Relaxed surfaces of InTa2WSe6 (P-6)

Miller indices refer to the conventional cell with roughly a = 5.9 Å, c = 8.1 Å. A slab's termination, or an adsorbate's site, needn't be the most stable one. Unless it was free, the lattice is the bulk crystal's, which may come from another functional.

A (0001) slab (4 In, 24 Se, 8 Ta and 4 W atoms), relaxed in r2SCAN+rVV10:
40
Lattice="5.9108 0 0 0 10.2378 0 0 0 31.0386" pbc="T T F"
In 5.869 10.237 7.715
Se 2.012 0.021 9.803
Se 4.883 1.746 9.832
Se 1.99 3.403 9.809
Se 4.943 5.143 9.834
Se 1.95 6.81 9.812
Se 4.924 8.469 9.835
Ta 0.01 0 11.465
W 2.927 1.716 11.475
Ta 0.036 3.427 11.48
Ta 2.952 5.119 11.482
W 0.032 6.811 11.485
Ta 2.925 8.521 11.477
Se 1.989 0.021 13.128
Se 4.893 1.715 13.109
Se 1.985 3.381 13.148
Se 4.951 5.141 13.135
Se 1.949 6.832 13.149
Se 4.934 8.503 13.11
In 5.909 0.004 15.488
In 2.954 5.123 15.551
Se 1.996 0.022 17.904
Se 4.904 1.713 17.89
Se 1.978 3.384 17.928
Se 4.944 5.14 17.911
Se 1.937 6.834 17.93
Se 4.941 8.5 17.891
Ta 5.907 0.001 19.557
W 2.987 1.692 19.553
Ta 5.88 3.402 19.562
Ta 2.965 5.119 19.573
W 5.882 6.835 19.563
Ta 2.991 8.545 19.559
Se 1.988 0.024 21.205
Se 4.906 1.691 21.226
Se 1.968 3.35 21.204
Se 4.968 5.14 21.235
Se 1.928 6.865 21.207
Se 4.946 8.522 21.23
In 2.913 5.118 23.323

A (0001) slab (2 In, 12 Se, 4 Ta and 2 W atoms), relaxed in r2SCAN+rVV10 with the first 7 atoms held:
20
Lattice="5.9108 0 0 -2.9554 5.1189 0 0 0 28.6584" pbc="T T F"
Ta 0 0 11.485
W 2.955 1.706 11.485
Ta 0 3.413 11.485
Se 1.992 0.022 13.139
Se 4.895 1.714 13.139
Se 1.979 3.382 13.139
In 0 0 15.519
In 0 0 7.749
Se 2.016 0.021 9.825
Se 4.885 1.735 9.825
Se 1.966 3.363 9.825
Se 1.995 0.021 17.891
Se 4.895 1.717 17.891
Se 1.977 3.381 17.891
Ta 0 0 19.545
W 2.955 1.706 19.54
Ta 0 3.413 19.552
Se 1.983 0.028 21.197
Se 4.895 1.704 21.197
Se 1.988 3.388 21.197
